Relaxed surfaces of Al7O9 (C2/m)

Miller indices refer to the conventional cell with roughly a = 41.0 Å, b = 2.9 Å, c = 5.6 Å, beta = 91.5°. A slab's termination, or an adsorbate's site, needn't be the most stable one. Unless it was free, the lattice is the bulk crystal's, which may come from another functional.

A (100) slab (14 Al and 18 O atoms), relaxed in r2SCAN with the first 16 atoms held:
32
Lattice="2.9023 0 0 0 5.5819 0 0 0 32.3595" pbc="T T F"
O 1.451 4.552 12.732
Al 0 0.321 12.905
O 1.451 1.491 12.878
Al 1.451 3.039 13.695
O 0 3.091 14.677
O 0 0.192 14.775
Al 1.451 0.244 15.758
Al 0 2.961 16.548
O 1.451 1.791 16.575
O 1.451 4.312 16.721
O 0 3.138 18.495
O 0 0.091 18.597
Al 1.451 4.503 18.646
Al 0 1.621 19.451
O 1.451 1.617 20.439
O 1.451 4.426 20.517
O 0 0.45 7.014
O 0 2.888 7.041
Al 1.451 1.665 7.269
Al 0 4.466 7.867
O 1.451 4.485 8.882
O 1.451 1.639 9.088
Al 0 1.676 10.056
O 0 3.226 10.843
Al 1.451 4.39 10.776
O 0 0.15 10.972
Al 0 4.42 21.498
Al 1.451 1.719 22.319
O 0 2.877 22.314
O 0 0.332 22.505
Al 0 0.231 24.532
Al 1.451 2.473 25.267

A (60-1) slab (42 Al and 54 O atoms), relaxed in r2SCAN with the first 34 atoms held:
96
Lattice="2.9023 0 0 1.4512 26.0685 0 0 0 26.7204" pbc="T T F"
Al 2.902 8.765 11.004
Al 1.451 17.303 11.338
Al 2.902 24.395 11.624
Al 2.902 12.059 11.679
Al 2.902 5.424 11.929
O 1.451 15.593 11.897
O 2.902 18.068 11.952
O 1.451 20.453 12.196
O 1.451 25.198 12.193
O 2.902 22.794 12.331
O 1.451 1.49 12.502
O 1.451 6.196 12.545
O 2.902 3.805 12.6
O 2.902 8.46 12.724
Al 2.902 14.869 13.091
Al 2.902 19.488 13.173
Al 1.451 22.09 13.266
Al 2.902 0.516 13.454
Al 1.451 3.118 13.547
Al 1.451 7.737 13.629
O 1.451 14.146 13.996
O 1.451 18.801 14.121
O 2.902 16.41 14.176
O 2.902 21.116 14.218
O 2.902 25.88 14.389
O 2.902 2.153 14.524
O 1.451 23.477 14.527
O 1.451 4.538 14.768
O 2.902 7.013 14.824
Al 1.451 17.182 14.792
Al 1.451 10.547 15.041
Al 2.902 24.279 15.096
Al 2.902 5.303 15.382
Al 1.451 13.841 15.716
O 2.902 21.688 7.09
O 2.902 2.818 7.397
Al 2.902 8.908 7.423
Al 1.451 20.92 7.576
O 1.451 19.179 7.783
O 1.451 24.039 7.807
Al 1.451 2.06 7.875
O 1.451 9.772 8.01
O 1.451 0.342 8.081
O 1.451 5.076 8.147
O 2.902 7.391 8.278
O 2.902 12.049 8.437
Al 2.902 23.172 8.409
Al 2.902 13.855 8.484
Al 2.902 4.248 8.757
Al 2.902 18.45 8.799
Al 1.451 25.537 8.835
Al 1.451 6.629 9.098
Al 1.451 11.193 9.159
O 1.451 21.962 9.227
O 1.451 2.979 9.57
O 1.451 17.542 9.578
O 2.902 19.87 9.94
O 2.902 24.472 9.859
O 2.902 0.782 10.22
O 2.902 5.559 10.177
O 1.451 8.01 10.403
O 2.902 10.494 10.432
Al 1.451 20.679 10.446
Al 1.451 1.616 10.701
Al 1.451 14.015 10.774
Al 2.902 8.591 15.947
Al 2.902 20.99 16.02
Al 2.902 1.926 16.275
O 1.451 12.112 16.289
O 2.902 14.596 16.317
O 1.451 17.047 16.543
O 1.451 21.824 16.501
O 1.451 2.736 16.78
O 2.902 24.202 16.861
O 2.902 5.064 17.142
O 2.902 19.627 17.15
O 2.902 0.644 17.493
Al 2.902 11.413 17.561
Al 2.902 15.977 17.622
Al 1.451 4.156 17.921
Al 1.451 23.138 17.885
Al 1.451 18.358 17.963
Al 1.451 8.751 18.236
O 1.451 10.557 18.283
Al 2.902 25.503 18.311
O 1.451 15.215 18.442
O 2.902 17.53 18.574
O 2.902 22.264 18.64
O 2.902 12.834 18.71
Al 2.902 20.546 18.845
O 2.902 3.427 18.937
O 1.451 24.636 18.913
Al 2.902 1.686 19.145
Al 1.451 13.698 19.298
O 1.451 19.788 19.323
O 1.451 0.918 19.63

A (711) slab (70 Al and 90 O atoms), relaxed in r2SCAN with the first 65 atoms held:
160
Lattice="6.2913 0 0 -2.1152 22.4532 0 0 0 27.1117" pbc="T T F"
O 0.319 16.312 11.23
O 2.195 18.294 11.404
O -0.205 5.662 11.486
Al 1.061 12.002 11.494
Al 1.662 15.147 11.468
Al 5.88 2.23 11.608
Al 2.039 3.199 11.65
O 1.585 7.671 11.624
O 4.219 20.212 11.634
Al 4.142 12.735 11.79
Al 4.743 15.88 11.763
O -0.282 22.221 11.772
O 3.609 9.589 11.853
O -0.807 11.57 12.027
Al 0.488 18.029 12.105
Al 1.083 21.174 12.076
O 0.947 13.73 12.213
Al 3.553 18.779 12.4
O 2.052 5.024 12.485
O 3.035 15.596 12.456
Al -1.979 21.905 12.455
O -1.392 17.62 12.642
O 4.045 7.071 12.756
O 0.42 19.747 12.846
O -0.434 9.199 12.96
Al 0.153 4.914 13.147
O 1.43 11.222 13.147
O 2.413 21.794 13.117
Al 0.912 8.039 13.203
O 3.518 13.088 13.39
Al 3.382 5.644 13.526
Al 3.977 8.789 13.497
O -1.019 15.248 13.575
O 0.857 17.23 13.749
O 4.747 4.598 13.831
Al -0.278 10.938 13.839
Al 0.323 14.083 13.813
Al 4.541 1.166 13.952
Al 0.7 2.135 13.995
O 0.246 6.607 13.969
O 2.88 19.148 13.979
Al 2.803 11.671 14.134
Al 3.404 14.816 14.108
O -1.621 21.157 14.116
O 2.27 8.525 14.198
O 4.146 10.506 14.372
Al -0.256 20.11 14.421
Al -0.851 16.965 14.45
O -0.392 12.666 14.558
Al 2.214 17.715 14.745
O 0.713 3.96 14.83
O 1.696 14.532 14.8
Al 2.973 20.841 14.8
O 3.56 16.556 14.987
O 2.706 6.007 15.101
O -0.918 18.683 15.191
O 4.518 8.135 15.305
Al 5.105 3.85 15.492
Al -0.427 6.975 15.548
O 0.091 10.158 15.492
O 1.074 20.73 15.462
O 2.179 12.024 15.735
Al 2.638 7.725 15.842
Al 2.043 4.58 15.871
O 3.933 14.184 15.92
O 0.214 9.251 7.945
Al 4.959 4.714 8.052
O 4.674 6.721 8.135
O 1.999 11.444 8.279
O 3.995 12.852 8.619
O -0.444 15.302 8.595
Al -0.204 7.771 8.686
Al 3.559 10.913 8.836
Al 3.074 7.241 8.852
Al 0.475 10.685 8.887
O 1.513 17.36 8.934
O 1.299 6.824 9.026
O 3.406 19.223 9.049
O 2.987 9.038 9.201
Al 2.279 13.087 9.224
Al 2.957 16.406 9.163
Al 0.9 3.224 9.349
Al -0.935 13.814 9.311
O -1.619 21.667 9.342
O 3.52 0.728 9.399
Al -0.172 16.807 9.466
Al 3.636 2.619 9.602
O 5.071 10.677 9.576
O 0.491 12.729 9.671
O 2.284 14.844 9.786
Al 1.83 19.028 9.79
Al 2.829 22.126 9.805
Al -1.561 19.923 9.906
Al 1.692 0.538 10.04
O 4.354 16.744 10.149
O -0.105 18.799 10.092
O 3.32 6.229 10.308
O 5.429 8.12 10.366
O 1.751 20.809 10.431
O 0.936 10.25 10.665
Al 1.525 5.974 10.78
Al 2.277 9.097 10.848
O 2.758 12.202 10.808
O 4.797 14.161 11.004
O 5.681 0.494 11.167
Al 4.75 6.726 11.192
Al 5.342 9.805 11.168
Al 3.144 0.318 15.952
O -0.52 16.126 16.071
Al 6.043 0.932 16.246
Al 4.666 9.918 16.164
Al -1.022 13.023 16.169
O 3.427 3.613 16.257
O 5.274 5.541 16.33
O 1.55 17.935 16.326
O 0.95 7.569 16.54
Al 1.43 10.633 16.516
Al 2.136 13.723 16.452
O 3.259 20.061 16.529
O 2.79 9.462 16.692
Al 4.068 15.94 16.808
Al -1.619 19.019 16.807
O 5.693 2.697 16.896
O 4.619 11.595 16.939
O 0.392 13.488 17.135
Al 0.84 16.513 17.072
Al 1.61 19.524 17.174
O 2.219 15.43 17.28
O 1.298 4.965 17.505
O 3.99 17.6 17.584
O 3.249 6.828 17.705
O -0.15 19.436 17.686
O 4.945 9.062 17.788
Al 3.741 2.817 17.857
Al 4.764 5.9 18.018
Al 1.728 0.817 18.118
Al 1.451 6.676 18.106
Al 0.342 3.57 18.156
O 0.805 10.713 18.191
O 2.628 12.937 18.223
O 4.35 15.013 18.399
O 1.885 2.658 18.482
Al 0.194 8.869 18.518
Al 3.257 9.134 18.485
Al 4.079 11.952 18.643
O 4.903 4.212 18.676
Al 0.856 12.561 18.719
O 0.2 16.557 18.709
O -0.248 6.918 18.753
O 1.89 18.86 18.924
O 1.769 8.297 19.038
Al -0.4 14.777 19.118
Al 2.638 15.025 19.08
Al 0.103 18.36 19.165
O -0.843 12.844 19.33
O 3.52 10.538 19.428
Al 3.43 17.897 19.357
O 1.154 14.189 19.674
O 2.831 16.436 20.021
O -1.38 18.554 19.994

A (511) slab (70 Al and 90 O atoms), relaxed in r2SCAN with the first 59 atoms held:
160
Lattice="6.2913 0 0 -3.454 21.5174 0 0 0 25.7231" pbc="T T F"
O 2.939 3.498 10.745
O 1.126 1.361 10.774
O 4.931 5.562 10.791
O 0.649 12.877 10.846
O -1.743 16.798 10.822
O 0.011 18.965 10.771
O 2.099 20.846 10.809
O -1.141 10.865 10.927
O 2.673 14.809 10.865
Al 4.944 7.468 11.422
Al 1.103 8.435 11.359
O 3.375 1.094 11.917
O 5.398 3.025 11.936
O 0.898 5.037 11.854
O 1.116 10.34 11.991
O 3.109 12.405 12.036
O -1.37 14.542 12.008
O 0.494 16.574 11.973
O 2.583 18.455 12.011
O -1.955 20.622 11.959
Al 2.263 4.03 12.271
Al -0.613 19.49 12.323
Al -0.024 13.416 12.375
Al 2.468 20.251 12.537
Al 1.668 0.907 12.642
Al 5.492 4.797 12.568
Al 3.041 14.193 12.586
Al -0.783 10.303 12.66
Al -1.213 16.367 12.692
Al 4.733 1.685 12.853
Al 1.867 17.128 12.905
Al 2.446 11.07 12.958
O 6.079 0.559 13.221
O 1.6 2.696 13.192
O 3.593 4.76 13.238
O -1.328 18.163 13.218
O -0.69 12.075 13.292
O 1.334 14.007 13.312
O 3.21 15.996 13.269
O 0.76 20.044 13.256
O 3.811 10.063 13.374
Al -0.236 7.633 13.806
Al 3.606 6.665 13.869
O -0.441 4.235 14.301
O 2.036 0.292 14.363
O 4.06 2.223 14.383
O -0.223 9.538 14.437
O -0.845 15.772 14.419
O 2.997 19.82 14.406
O 1.77 11.602 14.483
O 3.582 13.74 14.454
O 1.244 17.653 14.458
Al 0.924 3.228 14.717
Al -1.363 12.614 14.822
Al -1.951 18.688 14.77
Al 4.153 3.995 15.015
Al 1.702 13.391 15.033
Al 1.129 19.449 14.984
Al 0.329 0.105 15.089
O 3.774 6.051 6.676
O 0.752 4.87 6.982
O -0.682 14.141 6.982
O -1.346 20.039 6.951
O 3.872 0.75 7.076
O 1.035 16.367 7.1
O 5.889 2.14 7.21
O 3.569 12.006 7.216
O 3.031 17.742 7.29
Al 5.275 5.507 7.356
Al 2.203 6.222 7.448
Al 5.45 0.235 7.635
Al 2.367 0.029 7.732
Al 2.577 15.823 7.718
Al 4.184 2.442 7.837
Al 0.866 3.257 7.814
Al -1.249 12.74 7.788
Al -0.463 15.631 7.787
Al 1.336 18.085 7.865
Al -1.894 18.707 7.871
Al 2.084 12.278 8.019
O 2.371 2.342 8.223
O 1.378 19.974 8.189
O 4.401 4.17 8.263
O 0.297 11.85 8.304
O 1.982 14.107 8.301
O 0.678 0.145 8.422
O -0.449 17.751 8.393
O -2.178 15.7 8.473
O -0.304 6.51 8.638
Al -0.411 8.294 9.103
Al 2.666 8.328 9.142
O 2.235 5.686 9.256
O 4.652 1.754 9.507
O 0.383 3.773 9.47
O -1.804 13.202 9.535
O 1.786 17.353 9.546
O -2.43 19.243 9.529
O 2.352 11.347 9.593
O -0.034 15.371 9.623
O -0.624 21.392 9.551
Al 3.66 4.785 9.76
Al 0.754 20.267 9.841
Al 1.312 14.249 9.927
Al 0.517 5.536 10.052
Al 0.544 11.203 10.083
Al -1.9 14.935 10.126
Al -2.479 20.988 10.109
Al 2.932 1.71 10.229
Al 0.054 17.181 10.242
Al -0.25 2.448 10.399
Al 3.206 17.912 10.442
Al 3.787 11.887 10.467
Al 3.739 15.59 15.136
Al 4.197 9.609 15.188
Al 3.357 0.956 15.332
Al 0.537 16.339 15.34
Al 1.132 10.222 15.392
O 2.346 3.926 15.497
O 2.449 9.079 15.579
O 0.238 1.889 15.654
Al 1.963 7.255 15.722
O 1.864 15.163 15.717
O -2.669 17.364 15.727
O -0.545 19.243 15.663
O 1.253 21.285 15.654
O 4.181 11.343 15.823
O 0.022 13.22 15.75
Al -1.107 7.109 16.474
O -1.261 8.911 16.721
O 4.447 3.474 16.777
O -2.757 20.924 16.793
O 2.687 1.477 16.949
O 0.699 10.875 16.927
O -2.169 14.895 16.893
O -0.025 16.848 16.941
O 1.674 19.018 17.076
Al 5.84 2.44 17.245
Al 2.633 3.51 17.216
O 2.311 12.96 17.269
Al 0.383 12.603 17.428
Al 3.068 17.807 17.442
Al -0.244 18.727 17.384
Al 1.727 20.954 17.44
Al 3.568 11.655 17.518
Al 2.287 14.843 17.531
Al -1.361 21.487 17.611
O 0.833 3.611 17.714
Al -0.741 15.446 17.658
Al 0.692 5.491 17.853
Al -0.562 10.028 17.973
Al 3.066 6.366 18.06
O 0.49 14.346 18.14
O -0.006 20.52 18.05
O 5.511 1.011 18.16
O -1.083 11.882 18.226
O -1.782 18.459 18.151
O 2.469 16.398 18.253
O 3.241 10.195 18.384
Al 2.165 8.829 18.623
O 0.523 9.194 19.006

A (31-1) slab (70 Al and 90 O atoms), relaxed in r2SCAN with the first 56 atoms held:
160
Lattice="6.2913 0 0 -2.5183 20.7609 0 0 0 26.815" pbc="T T F"
O 0.446 6.516 11.138
Al 2.309 2.568 11.156
Al 5.519 1.797 11.326
O 1.871 19.476 11.271
O 2.423 0.737 11.538
O 4.931 8.66 11.469
Al 1.702 17.564 11.519
O 3.811 13.847 11.625
Al -1.363 16.779 11.699
O 0.601 2.725 11.887
O 1.77 15.728 11.878
O 4.714 4.804 12.032
O -0.005 17.742 12.247
O 2.939 6.818 12.401
O -2.184 19.821 12.392
Al -0.22 5.767 12.58
O 4.804 1.048 12.741
O 0.898 8.698 12.654
Al 3.007 4.981 12.76
O -0.223 13.886 12.81
O 2.838 3.07 13.007
Al -0.811 20.749 12.953
O 4.263 16.029 13.14
Al 2.4 19.977 13.123
Al -0.236 11.907 13.151
Al 1.107 14.985 13.319
O 1.126 4.947 13.434
Al -0.8 8.823 13.396
Al 4.17 14.168 13.419
O 2.244 18.045 13.38
Al 2.263 8.007 13.496
Al 0.97 3.015 13.692
O 5.398 6.962 13.675
Al 3.606 11.084 13.664
O 0.532 19.922 13.807
Al 4.18 2.243 13.862
O 3.593 9.106 14.005
O 1.084 1.183 14.074
Al 0.363 18.01 14.055
O 2.472 14.294 14.161
Al 3.59 17.225 14.235
O 5.553 3.171 14.423
O 0.431 16.174 14.414
O 3.375 5.25 14.568
O -1.344 18.188 14.783
O 1.6 7.264 14.937
O 2.769 20.267 14.928
Al 4.733 6.213 15.116
O -0.441 9.144 15.19
O 3.465 1.494 15.277
Al 1.668 5.428 15.296
O -1.562 14.332 15.346
Al 0.369 0.434 15.489
O 1.499 3.516 15.544
O 2.924 16.476 15.676
Al 1.061 20.423 15.659
O 1.238 4.288 6.927
O 4.715 5.548 7.178
O 0.609 19.214 7.356
Al 2.708 5.022 7.531
O -2.231 20.537 7.541
O 3.457 8.023 7.597
Al -0.362 4.172 7.665
O 5.455 2.381 7.934
Al 2.131 19.904 7.891
O 0.458 14.834 8.024
Al 4.811 7.101 8.127
Al -1.015 19.099 8.075
O 2.483 12.673 8.192
Al 1.948 8.014 8.446
Al 3.801 13.779 8.417
O -1.37 17.257 8.351
O 0.03 8.196 8.528
Al 0.437 1.257 8.591
O 3.547 3.951 8.608
O 1.844 6.185 8.599
Al 0.662 13.18 8.578
Al 3.747 2.192 8.798
Al 0.046 10.222 8.76
O 3.88 0.386 8.922
Al 2.665 10.871 8.858
O 3.063 18.85 8.916
Al 0.003 16.219 8.967
O 1.922 2.037 9.238
O 3.168 15.207 9.227
Al 3.206 17.086 9.181
O -1.121 13.184 9.267
O -0.237 4.47 9.46
O 1.397 17.074 9.677
O 4.314 6.437 9.781
O -0.838 19.494 9.832
Al 1.158 5.366 10.002
O 6.106 0.623 10.172
Al 4.335 4.595 10.197
O 2.191 8.272 10.231
O 1.1 13.43 10.434
Al 0.58 20.383 10.355
O -0.723 15.611 10.546
O 4.159 2.632 10.558
Al 3.729 19.574 10.579
Al 2.448 14.57 10.765
O 2.438 4.516 10.923
Al 3.622 7.537 10.939
Al 0.504 8.338 10.921
Al -0.748 13.83 10.941
O 3.579 17.574 10.932
Al 4.723 10.639 10.989
Al 1.203 11.411 11.057
Al 2.166 11.581 15.758
Al -1.353 12.353 15.826
O -0.209 5.417 15.883
Al 4.118 9.162 15.874
Al 2.865 14.653 15.894
Al -0.252 15.454 15.876
O 0.932 18.475 15.892
Al 0.922 8.422 16.05
Al -0.359 3.418 16.236
O 4.093 7.381 16.269
O -0.789 20.36 16.257
O 2.27 9.562 16.381
Al 2.79 2.609 16.46
O 6.073 1.608 16.643
O 1.179 14.72 16.584
Al -0.966 18.397 16.618
Al 2.212 17.626 16.813
O 4.207 3.498 16.982
O -0.944 16.555 17.034
O 1.973 5.917 17.138
O 3.607 18.522 17.355
O 4.491 9.808 17.548
O 3.966 0.194 17.577
Al 0.164 5.906 17.634
O 0.202 7.784 17.588
Al 3.367 6.773 17.848
O 2.008 1.845 17.893
O 0.307 4.142 17.899
Al 2.141 0.039 18.017
Al 0.705 12.121 17.957
Al 3.324 12.77 18.055
Al 5.451 0.974 18.224
Al 2.708 9.812 18.237
O 1.526 16.807 18.216
O -0.177 19.04 18.207
O 3.339 14.796 18.287
Al -0.431 9.212 18.398
Al 1.422 14.978 18.369
O 4.74 5.734 18.464
O 0.887 10.318 18.623
Al 4.385 3.893 18.74
Al -1.441 15.891 18.688
O 2.911 8.158 18.79
Al 1.239 3.088 18.924
O -2.085 20.611 18.881
Al 3.732 18.819 19.149
O -0.087 14.969 19.218
O 5.601 2.455 19.274
Al 0.662 17.969 19.284
O 2.76 3.778 19.459
O -1.345 17.443 19.637
O 2.132 18.704 19.888

A (11-1) slab (70 Al and 90 O atoms), relaxed in r2SCAN with the first 62 atoms held:
160
Lattice="6.2913 0 0 -1.1794 20.4723 0 0 0 27.1852" pbc="T T F"
Al 3.041 16.749 11.184
O 3.21 18.676 11.176
O 3.109 14.882 11.313
Al -0.024 15.947 11.266
Al 2.309 2.042 11.538
O 2.465 3.991 11.522
Al 5.519 1.255 11.611
O 2.423 0.177 11.691
O 1.334 16.835 11.929
O 0.446 5.962 12.01
Al 3.601 7.02 11.962
Al 0.539 7.843 11.965
O 1.116 12.939 12.01
Al 1.103 10.933 12.104
O 0.601 2.107 12.284
O -0.845 18.88 12.33
Al 4.944 10.053 12.51
O 4.931 8.048 12.603
Al 5.508 13.144 12.649
O -0.69 15.025 12.603
O 4.714 4.152 12.685
Al 2.446 13.967 12.651
O 4.804 0.337 12.922
Al 0.528 19.731 13.002
O 3.582 16.995 13.091
Al 3.739 18.944 13.075
Al -0.22 5.039 13.347
O 2.939 6.105 13.301
O 2.838 2.311 13.438
Al 3.007 4.238 13.429
O 3.811 13.176 13.401
O 1.871 18.805 13.747
O 0.898 7.939 13.784
Al 4.929 16.076 13.838
Al 1.702 16.878 13.756
O 1.77 15.011 13.885
Al 0.97 2.171 14.11
O 1.126 4.12 14.094
Al 4.18 1.384 14.183
O 1.084 0.306 14.263
Al 2.263 7.148 14.534
Al 5.492 7.971 14.536
O -0.005 16.964 14.5
O 5.398 6.09 14.582
O -0.223 13.067 14.582
Al -0.236 11.062 14.675
O 5.553 2.235 14.855
O 4.108 19.008 14.902
Al 3.606 10.182 15.082
O 3.593 8.177 15.175
Al 4.17 13.273 15.221
Al 1.107 14.095 15.223
O 4.263 15.154 15.175
O 3.375 4.28 15.257
O 3.465 0.466 15.494
Al 2.4 19.073 15.647
Al -0.811 19.86 15.574
O 2.244 17.124 15.663
Al 4.733 5.168 15.919
O 1.6 6.233 15.872
O 1.499 2.439 16.01
Al 1.668 4.366 16.001
Al -0.74 13.824 7.129
O 1.971 18.933 7.223
O 1.093 14.204 7.513
O 1.218 4.278 7.562
O -0.883 20.178 7.613
Al 1.988 12.52 7.874
Al 0.367 18.717 7.938
Al 3.488 19.528 7.866
O 4.676 5.546 8.002
O -0.012 16.877 7.986
Al 2.713 4.903 8.233
O 5.47 2.251 8.323
Al 5.906 4.078 8.285
Al 3.346 9.805 8.342
O 1.449 9.292 8.438
Al -0.103 10.235 8.428
Al 1.25 15.69 8.52
O 4.645 14.733 8.552
Al 0.447 1.056 8.835
O 3.516 8.011 8.81
O 0.381 11.955 8.763
Al 4.548 16.564 8.772
O 4.361 18.339 8.778
O 3.887 0.149 9.049
Al 3.757 1.948 9.15
O 3.572 3.712 9.15
Al 4.823 6.882 9.249
O 2.726 16.394 9.217
O 1.896 5.971 9.409
Al 1.763 7.797 9.462
O 1.931 1.747 9.57
O 2.457 13.039 9.563
O 0.51 18.876 9.738
O -0.022 7.674 9.991
Al 3.877 13.959 9.987
O 0.586 14.93 10.011
O -0.239 4.18 10.089
Al 0.648 13.135 10.151
O 6.11 0.23 10.322
Al 1.923 19.694 10.379
Al 5.069 18.854 10.493
O 4.911 16.831 10.591
Al 1.173 4.998 10.727
O 4.208 6.003 10.703
Al 3.248 10.643 10.766
O 5.176 13.049 10.815
O 4.165 2.176 10.948
Al 4.326 4.16 10.85
O 2.234 7.969 11.275
O 2.475 13.147 15.91
O 0.543 18.94 16.237
Al 0.383 16.955 16.335
O 5.824 8.066 16.37
Al 1.46 10.472 16.419
O 0.5 15.112 16.482
Al 3.536 16.117 16.458
O -0.202 4.284 16.595
Al 5.931 2.261 16.692
Al 2.786 1.421 16.806
O 6.069 0.412 16.863
Al 4.06 7.981 17.034
O 4.948 16.935 17.097
O 4.123 6.185 17.175
Al 0.832 7.156 17.199
O 4.73 13.442 17.195
O 4.199 2.24 17.447
O 2.252 8.076 17.622
O 2.778 19.368 17.616
Al 2.946 13.318 17.723
O 2.813 15.144 17.777
Al -0.114 14.234 17.937
O 1.983 4.721 17.968
O 1.137 17.404 18.035
Al 0.951 19.167 18.035
O 2.001 0.494 18.136
O 0.348 2.776 18.408
Al 0.161 4.551 18.413
O 4.327 9.16 18.422
O 1.192 13.105 18.375
Al 4.262 20.06 18.35
O 0.064 6.382 18.634
Al 3.459 5.426 18.665
O 3.26 11.823 18.747
Al 4.812 10.88 18.757
Al 1.362 11.31 18.843
Al 5.094 17.037 18.9
O -0.761 18.864 18.863
Al 1.996 16.212 18.952
Al 4.342 2.398 19.247
O 4.721 4.238 19.199
O 0.033 15.569 19.184
Al 1.221 1.587 19.319
Al 2.721 8.595 19.311
O 5.592 0.937 19.572
O 3.491 16.837 19.623
O 3.616 6.912 19.673
O 2.738 2.182 19.963
Al 5.449 7.291 20.056

A (311) slab (70 Al and 90 O atoms), relaxed in r2SCAN with the first 58 atoms held:
160
Lattice="6.2913 0 0 1.4984 20.8593 0 0 0 26.684" pbc="T T F"
O 4.73 10.325 11.133
Al 2.4 16.392 11.123
Al 3.59 13.424 11.154
Al 5.481 17.173 11.246
Al 6.655 14.221 11.272
O 4.374 20.11 11.252
O 2.286 18.237 11.434
O 4.511 5.042 11.62
O 6.823 16.091 11.74
Al 2.831 10.366 11.803
O 2.721 3.054 11.937
Al 6.06 11.163 12.008
O 4.947 14.121 12.015
O 0.697 1.133 12.145
Al 5.876 4.091 12.152
O 2.924 12.201 12.223
Al 2.814 4.888 12.357
O 6.611 20.023 12.42
O 1.133 10.212 12.54
O 4.857 17.876 12.726
Al 5.281 1.033 12.887
O 2.769 16.004 12.908
Al 1.662 18.941 12.914
Al 2.055 1.83 13.005
O 0.915 4.929 13.026
Al 4.743 19.721 13.037
O 5.213 2.874 13.223
O 7.196 13.99 13.182
Al 3.378 7.849 13.254
Al 0.928 6.896 13.43
O 3.401 0.755 13.502
O 5.384 11.871 13.461
Al 7.353 15.883 13.647
O 3.391 9.815 13.658
Al 2.251 12.915 13.679
Al 5.316 13.712 13.797
Al 4.142 16.663 13.77
O 3.035 19.6 13.776
O 7.238 17.728 13.958
O 3.172 4.533 14.144
Al 1.492 9.857 14.327
O 5.484 15.581 14.264
O 1.382 2.544 14.461
Al 4.721 10.654 14.532
O 3.609 13.611 14.539
O 5.65 0.624 14.669
Al 4.537 3.581 14.676
O 1.585 11.691 14.747
Al 1.475 4.378 14.881
O 5.272 19.513 14.945
O 6.086 9.702 15.064
O 3.518 17.367 15.25
Al 3.942 0.524 15.412
O 1.43 15.494 15.432
Al 6.614 18.431 15.438
Al 0.716 1.321 15.53
O 5.867 4.42 15.551
Al 3.404 19.212 15.561
O 4.941 13.567 7.049
O 3.251 1.917 7.062
O 1.367 0.17 7.361
O 7.221 18.97 7.531
O 3.79 10.943 7.719
Al 1.636 2.025 7.848
Al 3.694 12.643 7.811
Al 4.558 2.489 7.938
Al 4.263 20.235 7.944
O 1.216 3.707 7.992
O 5.364 16.72 7.993
Al 5.155 14.879 8.105
Al 7.51 20.582 8.101
O 3.389 15.25 8.226
O 5.999 1.604 8.291
Al 0.707 9.003 8.347
O 1.932 13.005 8.331
O 3.698 6.513 8.578
Al 5.407 7.146 8.649
Al 6.722 17.718 8.583
Al 3.67 16.962 8.725
O 3.623 18.807 8.801
O 5.698 20.688 8.757
O 6.278 10.558 8.906
Al 1.838 14.71 8.925
Al 2.967 8.134 9.002
O 1.81 16.721 9.204
O 4.053 3.442 9.294
O 5.83 5.573 9.339
Al 4.361 10.815 9.351
Al 1.233 11.72 9.401
O 6.379 14.672 9.4
Al 0.93 4.505 9.485
O 1.996 1.577 9.639
O 4.206 12.686 9.661
Al 4.032 5.199 9.822
O 1.655 20.497 9.936
O 2.515 10.686 10.073
O 6.134 18.386 10.153
Al 0.307 1.545 10.404
O 4.07 16.567 10.443
Al 3.015 19.426 10.392
Al 3.355 2.317 10.488
O 2.291 5.169 10.452
Al 6.078 20.205 10.535
O 6.495 3.338 10.675
O 2.254 14.537 10.721
O 6.759 12.397 10.907
O 4.726 1.247 10.974
Al 1.45 7.778 11.143
Al 4.827 8.349 11.139
Al 5.77 6.396 15.546
Al 2.856 6.967 15.541
O 5.87 13.498 15.711
O 3.838 2.347 15.777
O 2.052 0.208 15.963
O 4.102 11.407 16.009
Al 6.017 15.399 16.149
O 2.015 9.575 16.232
Al 0.951 12.428 16.196
O 1.734 19.037 16.241
Al 3.998 13.2 16.28
Al 2.789 16.178 16.293
O 5.962 17.218 16.531
O 1.79 4.059 16.611
O 4.149 15.107 16.749
Al 6.565 9.546 16.862
O 6.391 2.058 17.023
O 2.31 13.168 17.045
Al 3.376 10.239 17.199
O 4.218 0.072 17.284
Al 3.073 3.024 17.283
Al 6.236 3.93 17.333
O 4.767 9.171 17.345
O 6.544 11.303 17.39
O 3.994 18.883 17.48
Al 1.338 6.611 17.682
Al 2.468 0.035 17.759
O 4.319 4.186 17.778
O 6.397 14.916 17.927
O 2.181 16.797 17.883
Al 5.19 7.599 18.035
Al 2.134 18.642 17.959
O 0.608 8.232 18.106
Al 5.373 17.886 18.101
Al 3.599 5.742 18.337
O 2.373 1.74 18.353
O 4.598 13.141 18.393
O 2.415 20.354 18.458
Al 4.585 15.022 18.583
Al 6.94 20.725 18.579
O 3.089 11.038 18.692
Al 6.039 12.256 18.746
Al 1.541 15.369 18.74
O 6.731 18.884 18.691
Al 2.67 12.72 18.836
Al 0.611 2.101 18.873
O 0.516 3.802 18.965
O 4.874 16.634 19.153
O 2.938 14.575 19.323
O 5.656 1.177 19.635
O 1.055 12.827 19.622
